Relaxed point defects in NSc3Zn2Cu (P4/nmm)

Each is one defect in a periodic cell, named by the atoms that it adds and removes. Nearby atoms may have rearranged, and its site needn't be the most stable one. Unless it was free, the lattice is the bulk crystal's, which may come from another functional.

One interstitial He atom (Cu10HeN10Sc30Zn20, net moment 3.4 μB), relaxed in r2SCAN with the lattice free:
71
Lattice="6.4136 -3.2126 0.0004 9.6153 3.2023 0.0005 19.2317 6.4044 21.1393" pbc="T T T"
Sc 5.61 -0.791 1.023
Sc 8.816 -0.794 1.025
Sc 12.022 -0.797 1.023
Sc 8.814 2.414 1.025
Sc 12.021 2.413 1.026
N 7.214 -2.398 1.133
N 4.007 0.814 1.134
N 7.212 0.812 1.134
N 10.418 0.81 1.134
N 13.624 0.807 1.133
Sc 4.012 0.815 3.293
Sc 7.207 0.809 3.293
Sc 10.42 0.806 3.287
Sc 13.624 0.807 3.285
Sc 16.828 0.81 3.288
Zn 12.019 -0.785 4.997
Zn 8.819 2.407 4.966
Zn 12.015 2.421 4.967
Zn 15.228 2.4 4.998
Zn 18.432 2.408 4.988
Cu 10.423 0.821 6.239
Cu 13.624 0.808 6.211
Cu 16.824 0.794 6.24
Cu 13.648 4.023 6.228
Cu 16.801 4.006 6.227
Sc 8.72 2.43 7.841
Sc 12.113 2.398 7.844
Sc 15.237 2.419 7.947
Sc 18.431 2.409 7.895
Sc 21.627 2.4 7.946
He 10.416 2.415 8.759
Zn 16.938 3.946 9.865
Zn 13.513 4.088 9.864
Zn 13.624 0.806 9.961
Zn 16.805 1.178 10.074
Zn 20.063 3.641 10.072
Zn 18.503 5.562 11.225
Zn 21.565 5.67 11.223
Zn 21.743 2.217 11.326
Zn 15.12 2.601 11.322
Zn 18.434 2.411 11.509
Sc 13.605 4.014 13.241
Sc 16.846 4.015 13.241
Sc 20.083 4.034 13.205
Sc 23.241 4.01 13.177
Sc 26.399 3.987 13.205
Cu 18.433 2.409 14.862
Cu 21.651 2.413 14.866
Cu 18.425 5.615 14.87
Cu 21.643 5.617 14.871
Cu 24.831 5.606 14.867
Zn 16.82 4.008 16.125
Zn 20.033 4.008 16.105
Zn 23.241 4.009 16.1
Zn 26.449 4.011 16.105
Zn 23.247 7.224 16.125
Sc 18.431 5.617 17.796
Sc 21.637 5.615 17.796
Sc 24.838 5.606 17.8
Sc 28.048 5.611 17.797
Sc 31.258 5.614 17.8
N 21.636 5.615 19.951
N 24.842 5.613 19.951
N 28.048 5.61 19.951
N 31.254 5.608 19.952
N 28.047 8.819 19.951
Sc 23.241 4.009 20.062
Sc 26.447 4.007 20.061
Sc 23.238 7.218 20.06
Sc 26.445 7.215 20.06
Sc 29.65 7.214 20.062
